Relaxed structures: Fd-3m HfMo2(100) on Fm-3m Al(100)

5 cells of HfMo2(100) on 18 of Al(100), with [031] along [001]; the film is strained by +0.2% and +0.2% in the plane and −0.2% along its normal. The learned potential PET-MAD placed the film on the substrate, for up to three pairs of terminations. DFT then relaxed up to 6 Å on each side of the interface, with the rest of the substrate held and the rest of the film rigid, and the same atoms of each slab alone.

The strained slab of Fd-3m HfMo2(100) alone (35 Hf and 70 Mo atoms), relaxed in r2SCAN+rVV10:
105
Lattice="8.4381 8.4381 0 -8.4381 8.4381 0 0 0 25.6" pbc="T T F"
Mo -0.369 4.336 6.532
Mo 6.41 7.644 6.543
Mo 1.235 9.143 6.575
Mo -4.269 9.677 6.645
Mo 2.131 11.987 6.586
Hf 1.748 2.129 7.315
Hf 3.446 7.178 7.345
Hf -1.785 8.888 7.32
Hf -0.011 13.973 7.35
Hf -3.322 3.867 7.366
Mo -6.174 7.678 8.015
Mo 2.925 10.127 8.032
Mo 0.369 10.972 8.027
Mo 3.865 4.003 8.076
Mo 1.298 5.03 8.097
Mo -1.288 5.875 8.104
Mo -3.889 6.923 8.066
Mo 8.083 8.372 8.104
Mo 5.519 9.213 8.118
Mo -2.262 11.717 8.063
Hf 5.913 6.276 9.046
Hf 2.542 13.144 9.039
Hf -0.817 2.953 9.052
Hf 0.833 7.997 9.065
Hf -4.23 9.691 9.242
Mo 2.972 5.894 9.937
Mo 4.645 10.959 9.949
Mo 2.139 3.371 10.021
Mo -2.951 5.068 9.993
Mo -2.126 7.589 9.966
Mo 3.82 8.443 10.001
Mo -7.154 9.265 9.981
Mo -1.27 10.13 10.008
Mo -0.422 12.638 9.971
Mo 0.438 15.179 9.997
Hf 0.01 5.475 10.922
Hf -5.067 7.154 10.926
Hf 6.76 8.84 10.915
Hf 1.694 10.542 10.903
Hf -3.362 12.223 10.933
Mo 2.12 7.579 11.846
Mo 3.809 12.637 11.848
Mo 0.424 2.517 11.858
Mo -2.1 3.354 11.867
Mo 4.642 6.724 11.866
Mo -0.404 8.425 11.868
Mo -2.925 9.251 11.893
Mo -5.496 10.11 11.904
Mo 1.268 13.479 11.865
Mo -1.259 14.322 11.863
Hf 2.543 4.62 12.803
Hf -2.52 6.308 12.803
Hf -7.583 7.995 12.803
Hf 4.231 9.683 12.803
Hf -0.832 11.37 12.803
Mo -1.255 1.666 13.742
Mo -0.411 4.197 13.743
Mo -5.474 5.884 13.743
Mo 0.433 6.729 13.742
Mo 6.34 7.572 13.743
Mo -4.63 8.416 13.742
Mo 1.277 9.26 13.743
Mo -3.786 10.947 13.743
Mo 2.121 11.791 13.742
Mo -2.942 13.479 13.742
Hf 1.708 2.088 14.672
Hf -3.355 3.775 14.672
Hf 3.396 7.15 14.672
Hf -1.667 8.838 14.672
Hf 0.021 13.901 14.672
Mo 3.807 4.196 15.641
Mo 1.282 5.041 15.577
Mo -1.256 5.884 15.641
Mo -3.781 6.728 15.577
Mo -6.319 7.571 15.641
Mo 8.033 8.416 15.577
Mo 5.494 9.259 15.641
Mo 2.97 10.104 15.577
Mo 0.431 10.947 15.641
Mo -2.093 11.791 15.577
Hf -0.83 2.932 16.533
Hf 5.921 6.307 16.533
Hf 0.858 7.995 16.533
Hf -4.205 9.682 16.533
Hf 2.546 13.058 16.533
Mo 2.104 3.351 17.503
Mo -2.959 5.038 17.503
Mo 2.958 5.894 17.504
Mo -2.105 7.582 17.504
Mo 3.792 8.414 17.503
Mo -7.168 9.27 17.504
Mo -1.271 10.101 17.503
Mo 4.646 10.957 17.504
Mo -0.417 12.645 17.504
Mo 0.417 15.164 17.503
Hf 0.063 5.445 18.245
Hf -5 7.133 18.245
Hf 6.814 8.82 18.245
Hf 1.751 10.508 18.245
Hf -3.312 12.196 18.245
Mo 0.442 2.505 19.009
Mo 2.13 7.568 19.009
Mo -2.933 9.255 19.009
Mo 3.818 12.63 19.009
Mo -1.245 14.318 19.009
